Relaxed structures from a DFT study of C at the (10-12)[1-210] symmetric tilt grain boundary in hcp Ru

They can include metastable forms and reference structures, such as a clean host or a free molecule. Learned potentials proposed many of the starting structures, and made any amorphous part.

A periodic cell (1 C and 128 Ru atoms), relaxed in r2SCAN with the first 24 atoms held:
129
Lattice="5.4082 6.3328 0 -5.4082 6.3328 0 0 0 25.3881" pbc="T T T"
Ru 0 1.257 0
Ru -2.704 3.847 0
Ru 0 3.847 0
Ru 2.704 3.847 0
Ru -2.704 7.59 0
Ru 0 7.59 0
Ru 2.704 7.59 0
Ru 0 10.18 0
Ru -4.056 5.699 1.309
Ru -1.352 5.699 1.309
Ru 1.352 5.699 1.309
Ru 4.056 5.699 1.309
Ru -1.352 2.967 1.952
Ru 1.352 2.968 1.952
Ru -1.352 9.3 1.952
Ru 1.352 9.3 1.952
Ru -1.352 2.967 23.436
Ru 1.352 2.968 23.436
Ru -1.352 9.3 23.436
Ru 1.352 9.3 23.436
Ru -4.056 5.699 24.079
Ru -1.352 5.699 24.079
Ru 1.352 5.699 24.079
Ru 4.056 5.699 24.079
Ru 0.001 0.983 2.891
Ru -2.699 7.306 2.906
Ru 0 7.307 2.913
Ru 2.699 7.306 2.905
Ru -2.702 4.723 3.435
Ru 0.001 4.733 3.439
Ru 2.703 4.722 3.435
Ru 0.001 11.063 3.433
Ru -1.353 2.733 4.517
Ru 1.352 2.732 4.517
Ru -1.347 9.068 4.525
Ru 1.347 9.068 4.524
Ru -4.059 6.472 4.977
Ru -1.349 6.481 5.019
Ru 1.35 6.481 5.019
Ru 4.06 6.472 4.976
Ru -2.707 4.459 6.049
Ru 2.71 4.459 6.048
Ru 0.001 4.465 6.071
Ru 0.001 10.785 6.059
Ru 0.001 1.89 6.582
Ru -2.676 8.228 6.614
Ru 0.001 8.2 6.617
Ru 2.678 8.228 6.613
Ru -3.932 6.204 7.526
Ru 3.933 6.206 7.526
Ru -1.342 6.187 7.69
Ru 1.344 6.185 7.69
Ru -1.372 3.61 8.167
Ru 1.377 3.61 8.167
Ru -1.354 9.913 8.182
Ru 1.36 9.913 8.181
C 0 12.575 8.699
Ru 0.002 1.74 9.264
Ru -2.698 7.91 9.257
Ru 0.002 7.899 9.266
Ru 2.701 7.91 9.256
Ru -2.707 5.32 9.807
Ru 0.001 5.327 9.794
Ru 2.71 5.32 9.806
Ru 0.001 11.448 10.156
Ru -1.368 3.33 10.78
Ru 1.371 3.33 10.781
Ru -1.422 9.566 10.79
Ru 1.425 9.566 10.79
Ru -1.355 6.923 11.41
Ru 1.361 6.923 11.409
Ru -4.038 6.938 11.454
Ru 4.044 6.939 11.454
Ru 0.003 2.461 12.728
Ru -2.705 5.046 12.741
Ru 0.004 5.043 12.734
Ru 2.713 5.046 12.74
Ru 0.003 8.791 12.734
Ru -2.705 8.783 12.763
Ru 2.711 8.783 12.762
Ru 0.004 11.402 12.849
Ru -1.345 6.935 14.031
Ru 1.35 6.936 14.031
Ru -4.05 6.953 14.059
Ru 4.055 6.953 14.059
Ru -1.344 3.354 14.685
Ru 1.348 3.354 14.685
Ru -1.345 9.687 14.686
Ru 1.35 9.686 14.686
Ru -2.7 5.344 15.654
Ru 0.002 5.349 15.651
Ru 2.704 5.344 15.654
Ru 0.002 11.681 15.669
Ru 0.002 1.595 16.174
Ru -2.701 7.927 16.173
Ru 0.002 7.929 16.168
Ru 2.704 7.927 16.173
Ru -1.352 3.587 17.255
Ru 1.354 3.587 17.255
Ru -1.351 9.919 17.255
Ru 1.354 9.918 17.256
Ru -1.35 6.18 17.746
Ru 1.353 6.18 17.747
Ru -4.052 6.18 17.75
Ru 4.055 6.18 17.75
Ru 0.001 1.858 18.795
Ru -2.702 8.192 18.796
Ru 0.001 8.192 18.793
Ru 2.706 8.192 18.796
Ru -2.703 4.46 19.333
Ru 0.001 4.461 19.333
Ru 2.705 4.46 19.333
Ru 0.001 10.794 19.334
Ru -4.056 6.473 20.383
Ru -1.351 6.473 20.381
Ru 1.352 6.473 20.381
Ru 4.057 6.473 20.383
Ru -1.351 2.732 20.87
Ru 1.353 2.732 20.87
Ru -1.351 9.065 20.87
Ru 1.353 9.065 20.869
Ru -2.703 4.724 21.956
Ru 0.001 4.724 21.956
Ru 2.705 4.724 21.956
Ru 0.001 11.057 21.956
Ru 0 0.972 22.479
Ru -2.704 7.305 22.477
Ru 0 7.305 22.479
Ru 2.704 7.305 22.478

A periodic cell (1 C and 128 Ru atoms), relaxed in r2SCAN with the first 24 atoms held:
129
Lattice="5.4082 6.3328 0 -5.4082 6.3328 0 0 0 25.3881" pbc="T T T"
Ru 0 1.257 0
Ru -2.704 3.847 0
Ru 0 3.847 0
Ru 2.704 3.847 0
Ru -2.704 7.59 0
Ru 0 7.59 0
Ru 2.704 7.59 0
Ru 0 10.18 0
Ru -4.056 5.699 1.309
Ru -1.352 5.699 1.309
Ru 1.352 5.699 1.309
Ru 4.056 5.699 1.309
Ru -1.352 2.967 1.952
Ru 1.352 2.968 1.952
Ru -1.352 9.3 1.952
Ru 1.352 9.3 1.952
Ru -1.352 2.967 23.436
Ru 1.352 2.968 23.436
Ru -1.352 9.3 23.436
Ru 1.352 9.3 23.436
Ru -4.056 5.699 24.079
Ru -1.352 5.699 24.079
Ru 1.352 5.699 24.079
Ru 4.056 5.699 24.079
Ru 0 0.975 2.909
Ru -2.703 7.31 2.906
Ru 0 7.312 2.906
Ru 2.703 7.31 2.906
Ru -2.703 4.734 3.428
Ru 0 4.733 3.435
Ru 2.704 4.733 3.427
Ru 0.001 11.065 3.434
Ru -1.361 2.749 4.508
Ru 1.36 2.749 4.508
Ru -1.351 9.078 4.52
Ru 1.351 9.078 4.52
Ru -4.051 6.489 5.005
Ru -1.351 6.491 5.012
Ru 1.352 6.491 5.012
Ru 4.052 6.488 5.005
Ru -2.716 4.476 6.055
Ru 0.001 4.479 6.055
Ru 2.717 4.477 6.055
Ru 0.001 10.811 6.068
Ru 0.001 1.874 6.514
Ru -2.704 8.204 6.598
Ru 0.001 8.212 6.605
Ru 2.705 8.203 6.598
Ru -4.047 6.194 7.632
Ru 4.05 6.195 7.632
Ru -1.351 6.214 7.661
Ru 1.353 6.213 7.661
Ru -1.392 3.669 8.127
Ru 1.395 3.668 8.128
Ru -1.357 9.932 8.158
Ru 1.361 9.932 8.159
Ru 0.002 1.801 9.017
Ru -2.702 7.951 9.244
Ru 2.705 7.951 9.243
Ru 0.001 7.939 9.257
Ru -2.692 5.356 9.753
Ru 0.002 5.366 9.758
Ru 2.696 5.356 9.752
Ru 0.002 11.526 9.762
C 0.003 0.634 10.447
Ru -1.355 3.368 10.745
Ru 1.357 3.369 10.746
Ru -1.386 9.659 10.763
Ru 1.388 9.66 10.764
Ru -1.339 6.92 11.403
Ru 1.343 6.92 11.403
Ru -3.903 6.888 11.57
Ru 3.908 6.888 11.57
Ru 0.003 2.439 12.702
Ru -2.702 8.782 12.731
Ru 0.002 8.782 12.709
Ru 2.71 8.782 12.731
Ru -2.677 5.008 12.799
Ru 0.003 5.028 12.768
Ru 2.684 5.008 12.798
Ru 0.004 11.345 12.852
Ru -4.054 6.941 14.099
Ru -1.339 6.947 14.051
Ru 1.344 6.947 14.051
Ru 4.058 6.941 14.099
Ru -1.342 3.316 14.681
Ru 1.345 3.316 14.681
Ru -1.346 9.646 14.679
Ru 1.35 9.646 14.679
Ru -2.697 5.311 15.649
Ru 0.002 5.32 15.644
Ru 2.701 5.311 15.649
Ru 0.002 11.645 15.656
Ru 0.002 1.578 16.196
Ru -2.7 7.899 16.178
Ru 0.002 7.903 16.177
Ru 2.704 7.899 16.178
Ru -1.352 3.57 17.256
Ru 1.355 3.569 17.256
Ru -1.351 9.902 17.256
Ru 1.354 9.902 17.256
Ru -1.35 6.162 17.747
Ru 1.353 6.162 17.747
Ru -4.052 6.162 17.751
Ru 4.055 6.162 17.751
Ru 0.002 1.842 18.801
Ru -2.702 8.175 18.798
Ru 0.001 8.178 18.797
Ru 2.705 8.175 18.798
Ru -2.703 4.445 19.333
Ru 0.001 4.445 19.333
Ru 2.705 4.445 19.333
Ru 0.001 10.781 19.334
Ru -4.055 6.461 20.382
Ru -1.351 6.461 20.38
Ru 1.353 6.46 20.38
Ru 4.057 6.461 20.382
Ru -1.351 2.722 20.871
Ru 1.353 2.722 20.871
Ru -1.35 9.056 20.872
Ru 1.352 9.055 20.871
Ru -2.703 4.717 21.956
Ru 0.001 4.717 21.956
Ru 2.705 4.718 21.957
Ru 0.001 11.05 21.956
Ru 0.001 0.968 22.479
Ru -2.704 7.301 22.477
Ru 0.001 7.301 22.478
Ru 2.704 7.301 22.477

A periodic cell (1 C and 128 Ru atoms), relaxed in r2SCAN with the first 24 atoms held:
129
Lattice="5.4082 6.3328 0 -5.4082 6.3328 0 0 0 25.3881" pbc="T T T"
Ru 0 1.257 0
Ru -2.704 3.847 0
Ru 0 3.847 0
Ru 2.704 3.847 0
Ru -2.704 7.59 0
Ru 0 7.59 0
Ru 2.704 7.59 0
Ru 0 10.18 0
Ru -4.056 5.699 1.309
Ru -1.352 5.699 1.309
Ru 1.352 5.699 1.309
Ru 4.056 5.699 1.309
Ru -1.352 2.967 1.952
Ru 1.352 2.968 1.952
Ru -1.352 9.3 1.952
Ru 1.352 9.3 1.952
Ru -1.352 2.967 23.436
Ru 1.352 2.968 23.436
Ru -1.352 9.3 23.436
Ru 1.352 9.3 23.436
Ru -4.056 5.699 24.079
Ru -1.352 5.699 24.079
Ru 1.352 5.699 24.079
Ru 4.056 5.699 24.079
Ru 0 0.973 2.911
Ru -2.703 7.305 2.909
Ru -0.008 7.304 2.899
Ru 2.713 7.304 2.899
Ru -2.704 4.722 3.446
Ru -0.003 4.72 3.434
Ru 2.708 4.721 3.434
Ru 0.001 11.054 3.446
Ru -1.346 2.731 4.519
Ru 1.352 2.73 4.532
Ru -1.359 9.063 4.519
Ru 1.352 9.069 4.526
Ru 1.353 6.466 4.933
Ru -4.055 6.469 5.014
Ru -1.35 6.469 5.009
Ru 4.055 6.469 5.009
Ru -0.008 4.45 6.05
Ru -2.699 4.464 6.081
Ru 2.714 4.45 6.051
Ru -0.003 10.797 6.081
Ru -0.022 1.844 6.605
Ru -2.68 8.177 6.604
Ru -0.04 8.235 6.599
Ru 2.747 8.236 6.599
Ru 1.354 6.347 7.449
Ru -4.055 6.164 7.68
Ru -1.35 6.177 7.671
Ru 4.057 6.176 7.673
Ru 1.354 3.406 8.151
Ru -1.355 3.579 8.177
Ru -1.344 9.911 8.177
Ru 1.355 9.923 8.176
C 1.355 5.165 8.883
Ru -0.023 1.545 9.267
Ru -2.677 7.878 9.267
Ru -0.005 7.915 9.258
Ru 2.713 7.915 9.258
Ru -2.707 5.316 9.786
Ru 0.007 11.649 9.787
Ru -0.149 5.281 10.009
Ru 2.856 5.28 10.01
Ru -1.388 3.263 10.782
Ru 1.354 3.277 10.782
Ru -1.312 9.597 10.782
Ru 1.354 9.66 10.772
Ru -4.054 6.944 11.408
Ru -1.354 6.979 11.441
Ru 1.355 6.958 11.437
Ru 4.065 6.978 11.44
Ru 0.022 2.475 12.747
Ru -2.702 5.052 12.734
Ru -0.003 5.073 12.736
Ru 2.714 5.074 12.739
Ru -2.72 8.809 12.746
Ru 0.005 11.385 12.731
Ru 0.022 8.799 12.751
Ru 2.689 8.799 12.751
Ru -4.053 6.945 14.028
Ru 1.355 6.94 14.044
Ru -1.353 6.954 14.049
Ru 4.062 6.954 14.048
Ru -1.349 3.365 14.679
Ru 1.354 3.374 14.69
Ru -1.351 9.698 14.679
Ru 1.354 9.704 14.694
Ru -2.7 5.358 15.65
Ru -0.001 5.358 15.663
Ru 2.71 5.359 15.663
Ru 0.001 11.69 15.65
Ru 0.004 1.606 16.167
Ru -2.704 7.939 16.167
Ru 0.002 7.937 16.168
Ru 2.706 7.937 16.168
Ru -1.35 3.595 17.252
Ru 1.353 3.593 17.256
Ru -1.351 9.927 17.253
Ru 1.353 9.926 17.256
Ru -4.055 6.186 17.745
Ru -1.352 6.187 17.747
Ru 1.353 6.189 17.749
Ru 4.059 6.187 17.747
Ru 0.002 1.865 18.792
Ru -2.703 8.198 18.792
Ru 0.002 8.198 18.793
Ru 2.706 8.198 18.793
Ru -2.703 4.466 19.332
Ru 0 4.467 19.334
Ru 2.705 4.467 19.334
Ru 0 10.799 19.332
Ru -4.055 6.477 20.38
Ru -1.352 6.477 20.381
Ru 1.353 6.477 20.381
Ru 4.057 6.477 20.382
Ru -1.351 2.736 20.869
Ru 1.353 2.735 20.869
Ru -1.351 9.069 20.869
Ru 1.353 9.068 20.869
Ru -2.703 4.727 21.956
Ru 0.001 4.727 21.957
Ru 2.704 4.726 21.956
Ru 0.001 11.06 21.956
Ru 0 0.973 22.477
Ru -2.704 7.306 22.477
Ru 0 7.306 22.477
Ru 2.704 7.306 22.478

A periodic cell (1 C and 127 Ru atoms), relaxed in r2SCAN with the first 24 atoms held:
128
Lattice="5.4082 6.3328 0 -5.4082 6.3328 0 0 0 25.3881" pbc="T T T"
Ru 0 1.257 0
Ru -2.704 3.847 0
Ru 0 3.847 0
Ru 2.704 3.847 0
Ru -2.704 7.59 0
Ru 0 7.59 0
Ru 2.704 7.59 0
Ru 0 10.18 0
Ru -4.056 5.699 1.309
Ru -1.352 5.699 1.309
Ru 1.352 5.699 1.309
Ru 4.056 5.699 1.309
Ru -1.352 2.967 1.952
Ru 1.352 2.968 1.952
Ru -1.352 9.3 1.952
Ru 1.352 9.3 1.952
Ru -1.352 2.967 23.436
Ru 1.352 2.968 23.436
Ru -1.352 9.3 23.436
Ru 1.352 9.3 23.436
Ru -4.056 5.699 24.079
Ru -1.352 5.699 24.079
Ru 1.352 5.699 24.079
Ru 4.056 5.699 24.079
Ru 0 0.972 2.915
Ru -2.704 7.303 2.92
Ru 0 7.304 2.916
Ru 2.704 7.306 2.914
Ru -2.704 4.726 3.44
Ru 0 4.725 3.441
Ru 2.705 4.725 3.439
Ru 0.001 11.06 3.44
Ru -1.353 2.738 4.522
Ru 1.351 2.736 4.526
Ru -1.351 9.068 4.527
Ru 1.351 9.071 4.523
Ru -4.057 6.481 5.016
Ru -1.351 6.483 5.015
Ru 1.351 6.479 5.016
Ru 4.057 6.479 5.014
Ru -2.703 4.463 6.071
Ru -0.002 4.466 6.066
Ru 2.705 4.468 6.064
Ru 0.002 10.8 6.065
Ru 0.001 1.864 6.618
Ru -2.703 8.2 6.611
Ru 0.001 8.197 6.621
Ru 2.703 8.2 6.609
Ru 4.058 6.191 7.65
Ru -4.054 6.188 7.662
Ru -1.354 6.186 7.666
Ru 1.349 6.191 7.653
Ru -1.351 3.602 8.146
Ru 1.357 3.597 8.139
Ru -1.351 9.931 8.144
Ru 1.352 9.933 8.152
Ru 0.008 1.612 9.247
Ru -2.703 7.932 9.235
Ru 2.704 7.927 9.224
Ru 0.001 7.938 9.258
Ru 2.706 5.372 9.738
Ru -2.707 5.352 9.778
Ru -0.003 5.365 9.781
Ru -0.007 11.693 9.775
Ru -1.356 3.363 10.726
Ru 1.352 3.382 10.706
Ru -1.349 9.686 10.72
Ru 1.348 9.695 10.723
Ru 1.376 6.97 11.35
Ru 4.038 7.035 11.293
Ru -4.039 6.988 11.378
Ru -1.362 6.966 11.391
Ru 0.001 11.386 12.542
Ru 0 2.497 12.687
Ru -2.696 5.074 12.694
Ru 0.046 5.069 12.688
Ru 0.003 8.79 12.671
Ru 2.701 8.812 12.683
Ru -2.736 8.892 12.662
C 4.037 5.099 13.985
Ru -4.033 6.983 13.995
Ru -1.353 6.966 14.016
Ru 1.352 6.98 14.021
Ru 4.053 7.042 14.037
Ru -1.357 3.399 14.645
Ru 1.374 9.66 14.645
Ru 1.33 3.327 14.662
Ru -1.368 9.583 14.676
Ru -2.723 5.346 15.613
Ru 0.02 5.349 15.604
Ru 2.7 5.339 15.631
Ru 0.018 11.673 15.626
Ru 0.012 1.604 16.143
Ru 0.016 7.908 16.142
Ru 2.696 7.932 16.146
Ru -2.708 7.917 16.152
Ru -1.35 3.592 17.228
Ru 1.358 3.596 17.239
Ru 1.35 9.931 17.231
Ru -1.349 9.91 17.259
Ru -4.052 6.188 17.746
Ru -1.352 6.179 17.718
Ru 1.349 6.186 17.745
Ru 4.057 6.18 17.737
Ru 0 1.849 18.772
Ru -2.702 8.189 18.779
Ru 0.002 8.189 18.775
Ru 2.707 8.184 18.773
Ru -2.701 4.451 19.314
Ru 0.001 4.453 19.316
Ru 2.705 4.459 19.323
Ru 0.005 10.791 19.322
Ru -4.054 6.472 20.376
Ru -1.351 6.472 20.369
Ru 1.352 6.471 20.375
Ru 4.057 6.474 20.375
Ru -1.351 2.732 20.863
Ru 1.351 2.731 20.86
Ru -1.349 9.064 20.863
Ru 1.356 9.065 20.863
Ru -2.702 4.722 21.947
Ru 0 4.723 21.948
Ru 2.706 4.72 21.949
Ru 0.002 11.054 21.948
Ru 0 0.97 22.473
Ru -2.704 7.302 22.47
Ru 0 7.302 22.469
Ru 2.705 7.303 22.473

A periodic cell (1 C and 127 Ru atoms), relaxed in r2SCAN with the first 24 atoms held:
128
Lattice="5.4082 6.3328 0 -5.4082 6.3328 0 0 0 25.3881" pbc="T T T"
Ru 0 1.257 0
Ru -2.704 3.847 0
Ru 0 3.847 0
Ru 2.704 3.847 0
Ru -2.704 7.59 0
Ru 0 7.59 0
Ru 2.704 7.59 0
Ru 0 10.18 0
Ru -4.056 5.699 1.309
Ru -1.352 5.699 1.309
Ru 1.352 5.699 1.309
Ru 4.056 5.699 1.309
Ru -1.352 2.967 1.952
Ru 1.352 2.968 1.952
Ru -1.352 9.3 1.952
Ru 1.352 9.3 1.952
Ru -1.352 2.967 23.436
Ru 1.352 2.968 23.436
Ru -1.352 9.3 23.436
Ru 1.352 9.3 23.436
Ru -4.056 5.699 24.079
Ru -1.352 5.699 24.079
Ru 1.352 5.699 24.079
Ru 4.056 5.699 24.079
Ru 0.001 0.999 2.908
Ru -2.705 7.334 2.913
Ru 0.001 7.333 2.912
Ru 2.703 7.332 2.909
Ru -2.702 4.768 3.455
Ru -0.001 4.768 3.455
Ru 2.703 4.766 3.452
Ru 0.003 11.099 3.452
Ru 1.349 2.797 4.548
Ru -1.352 9.138 4.541
Ru 1.353 9.13 4.547
Ru -1.352 2.793 4.556
Ru 4.057 6.55 4.991
Ru -4.053 6.554 5.012
Ru -1.351 6.559 5.012
Ru 1.351 6.554 5.012
Ru -2.703 4.574 6.095
Ru 0 4.573 6.095
Ru 2.695 4.57 6.075
Ru 0.01 10.904 6.075
Ru 0.012 2.001 6.67
Ru -2.699 8.334 6.661
Ru -0.003 8.334 6.661
Ru 2.694 8.334 6.67
Ru -1.352 6.328 7.633
Ru 4.056 6.346 7.565
Ru -4.031 6.352 7.618
Ru 1.328 6.351 7.617
Ru -1.35 3.689 8.211
Ru 1.336 3.727 8.238
Ru -1.35 10.068 8.172
Ru 1.373 10.06 8.238
Ru -2.735 8.106 9.438
Ru 0.036 8.107 9.44
Ru 0.011 1.8 9.502
Ru 2.697 8.133 9.501
Ru 2.743 5.564 9.56
Ru -0.035 11.897 9.561
Ru -2.656 5.551 9.679
Ru -0.041 5.551 9.677
Ru -1.351 3.658 10.797
Ru 1.338 3.729 10.842
Ru 1.367 10.063 10.842
C -1.351 8.131 10.884
Ru -1.351 10.143 10.879
Ru -4.091 6.559 11.472
Ru 1.39 6.558 11.473
Ru 4.057 6.592 11.485
Ru -0.003 2.235 12.497
Ru -2.665 8.505 12.468
Ru -0.036 8.504 12.467
Ru 2.711 8.568 12.498
Ru -2.692 4.831 12.931
Ru -0.007 4.831 12.931
Ru 2.704 4.817 12.98
Ru 0.005 11.15 12.98
Ru -4.041 6.833 14.043
Ru 1.34 6.832 14.044
Ru -1.35 6.834 14.054
Ru 4.058 6.824 14.06
Ru -1.351 3.112 14.567
Ru 1.336 3.145 14.561
Ru -1.35 9.42 14.56
Ru 1.37 9.477 14.561
Ru -2.701 5.146 15.608
Ru -0.002 5.146 15.608
Ru 2.703 5.135 15.611
Ru 0.003 11.468 15.611
Ru 0.003 1.412 16.134
Ru 2.704 7.746 16.134
Ru -2.7 7.75 16.132
Ru -0.001 7.75 16.132
Ru -1.352 3.443 17.198
Ru 1.354 3.444 17.187
Ru -1.351 9.786 17.2
Ru 1.352 9.777 17.187
Ru 4.057 6.049 17.708
Ru -4.058 6.056 17.717
Ru -1.352 6.051 17.712
Ru 1.354 6.056 17.716
Ru 0 1.747 18.77
Ru -2.705 8.082 18.768
Ru 0.002 8.082 18.768
Ru 2.704 8.08 18.77
Ru -2.703 4.356 19.29
Ru 0.001 4.356 19.29
Ru 2.704 4.356 19.291
Ru 0.001 10.689 19.291
Ru -4.055 6.389 20.353
Ru -1.352 6.39 20.352
Ru 1.351 6.39 20.353
Ru 4.057 6.396 20.358
Ru -1.352 2.658 20.848
Ru 1.353 2.66 20.853
Ru -1.352 8.993 20.851
Ru 1.351 8.994 20.853
Ru -2.705 4.666 21.927
Ru 0 4.666 21.926
Ru 2.704 4.668 21.928
Ru -0.001 11.001 21.928
Ru 0 0.939 22.459
Ru -2.704 7.271 22.457
Ru 0 7.271 22.458
Ru 2.704 7.271 22.459

A slab (1 C and 128 Ru atoms), relaxed in r2SCAN with the first 24 atoms held:
129
Lattice="5.4082 6.3328 0 -5.4082 6.3328 0 0 0 37.48" pbc="T T F"
Ru -1.355 2.979 18.369
Ru 1.349 2.979 18.369
Ru -1.355 9.312 18.369
Ru 1.349 9.312 18.369
Ru -4.059 5.704 19.002
Ru -1.355 5.704 19.002
Ru 1.349 5.704 19.002
Ru 4.053 5.704 19.002
Ru -0.003 1.263 20.306
Ru -2.707 3.853 20.322
Ru -0.003 3.853 20.322
Ru 2.701 3.853 20.322
Ru -2.707 7.596 20.306
Ru -0.003 7.596 20.306
Ru 2.701 7.596 20.306
Ru -0.003 10.186 20.322
Ru -4.059 5.711 21.623
Ru -1.355 5.711 21.623
Ru 1.349 5.712 21.623
Ru 4.053 5.711 21.623
Ru -1.355 2.977 22.276
Ru 1.349 2.977 22.276
Ru -1.355 9.31 22.276
Ru 1.349 9.31 22.276
Ru -4.055 6.717 6.483
Ru -1.356 6.773 6.479
Ru 1.354 6.848 6.475
Ru 4.063 6.773 6.479
C 1.354 3.819 7.13
Ru -0.053 2.407 7.39
Ru -2.645 8.74 7.388
Ru -0.009 8.771 7.448
Ru 2.719 8.771 7.447
Ru -2.694 5.076 7.926
Ru -0.028 5.073 7.869
Ru 2.734 5.072 7.868
Ru -0.01 11.407 7.925
Ru -4.056 7.046 8.953
Ru -1.356 7.079 8.973
Ru 1.353 7.091 8.952
Ru 4.062 7.078 8.973
Ru -1.355 3.332 9.525
Ru 1.354 3.326 9.521
Ru -1.348 9.664 9.525
Ru 1.354 9.665 9.518
Ru -2.706 5.327 10.546
Ru 0.003 11.66 10.546
Ru -0.001 5.332 10.551
Ru 2.707 5.332 10.552
Ru 0.004 1.592 11.069
Ru -2.708 7.924 11.07
Ru 0.001 7.924 11.072
Ru 2.703 7.924 11.072
Ru -1.354 3.612 12.146
Ru 1.351 3.611 12.134
Ru -1.351 9.945 12.146
Ru 1.352 9.943 12.145
Ru -1.352 6.195 12.649
Ru 1.352 6.191 12.65
Ru 4.055 6.194 12.649
Ru -4.057 6.196 12.651
Ru -0.002 1.871 13.696
Ru -2.704 8.203 13.696
Ru -0.001 8.203 13.698
Ru 2.703 8.203 13.697
Ru -2.705 4.465 14.237
Ru 0 4.465 14.236
Ru 2.701 4.465 14.236
Ru -0.001 10.798 14.237
Ru -4.058 6.482 15.289
Ru -1.354 6.483 15.288
Ru 1.35 6.48 15.287
Ru 4.054 6.482 15.288
Ru -1.355 2.738 15.787
Ru 1.35 2.737 15.786
Ru -1.354 9.071 15.787
Ru 1.35 9.071 15.789
Ru -2.706 4.729 16.863
Ru -0.001 4.728 16.862
Ru 2.702 4.729 16.862
Ru -0.002 11.062 16.863
Ru -0.003 0.979 17.396
Ru -2.707 7.312 17.396
Ru -0.003 7.312 17.397
Ru 2.701 7.313 17.397
Ru -0.003 0.98 23.232
Ru -2.707 7.313 23.232
Ru -0.003 7.313 23.232
Ru 2.701 7.313 23.232
Ru -2.706 4.73 23.766
Ru -0.002 4.73 23.766
Ru 2.702 4.73 23.766
Ru -0.002 11.063 23.766
Ru -1.354 2.743 24.86
Ru 1.35 2.743 24.86
Ru -1.354 9.075 24.86
Ru 1.35 9.075 24.86
Ru -4.058 6.49 25.33
Ru -1.354 6.49 25.33
Ru 1.35 6.49 25.33
Ru 4.054 6.49 25.33
Ru -2.706 4.472 26.396
Ru -0.002 4.472 26.396
Ru 2.702 4.472 26.396
Ru -0.002 10.805 26.396
Ru -0.002 1.861 26.942
Ru -2.706 8.193 26.942
Ru -0.002 8.193 26.942
Ru 2.702 8.193 26.942
Ru -4.057 6.204 27.968
Ru -1.353 6.204 27.968
Ru 1.351 6.204 27.968
Ru 4.055 6.204 27.968
Ru -1.355 3.608 28.524
Ru 1.35 3.608 28.524
Ru -1.354 9.94 28.524
Ru 1.35 9.94 28.524
Ru -0.002 1.622 29.576
Ru -2.706 7.954 29.575
Ru -0.002 7.954 29.575
Ru 2.702 7.954 29.575
Ru -2.705 5.312 30.03
Ru -0.001 5.312 30.03
Ru 2.703 5.312 30.03
Ru -0.001 11.645 30.03
Ru -1.354 3.325 30.985
Ru 1.35 3.325 30.985
Ru -1.354 9.658 30.985
Ru 1.35 9.658 30.985
